Relaxed surfaces of V3S6Ga2 (P-3m1)

Miller indices refer to the conventional cell with roughly a = 3.6 Å, c = 18.2 Å. A slab's termination, or an adsorbate's site, needn't be the most stable one. Unless it was free, the lattice is the bulk crystal's, which may come from another functional.

A (0001) slab (4 Ga, 12 S and 6 V atoms), relaxed in r2SCAN with the first 10 atoms held:
22
Lattice="3.6934 0 0 0 6.1852 0 0 0 29.4479" pbc="T T F"
V 0 2.163 11.775
V 1.847 5.256 11.775
S 1.847 1.207 13.27
S 0 4.299 13.27
V 0 0.234 14.724
V 1.847 3.327 14.724
S 0 2.354 16.178
S 1.847 5.446 16.178
V 1.847 1.397 17.673
V 0 4.49 17.673
S 1.847 1.071 7.28
S 0 4.163 7.28
Ga 0 0.06 8.294
Ga 1.847 3.153 8.294
S 0 0.073 10.503
S 1.847 3.165 10.503
S 0 0.395 18.945
S 1.847 3.488 18.945
Ga 0 0.407 21.154
Ga 1.847 3.5 21.154
S 0 2.49 22.168
S 1.847 5.583 22.168
